Relaxed crystal structures

Sn3Te4 (R-3m), relaxed in HSE06:
{"group": "R-3m", "cell": {"a": 4.305, "c": 42.256}, "sites": [["Sn", "3a", 0, 0, 0], ["Sn", "6c", 0, 0, 0.2425], ["Te", "6c", 0, 0, 0.1287], ["Te", "6c", 0, 0, 0.3757]]}

Sn3Te4 (Pm-3m), relaxed in HSE06:
{"group": "Pm-3m", "cell": {"a": 6.116}, "sites": [["Sn", "3c", 0, 0.5, 0.5], ["Te", "1b", 0.5, 0.5, 0.5], ["Te", "3d", 0.5, 0, 0]]}
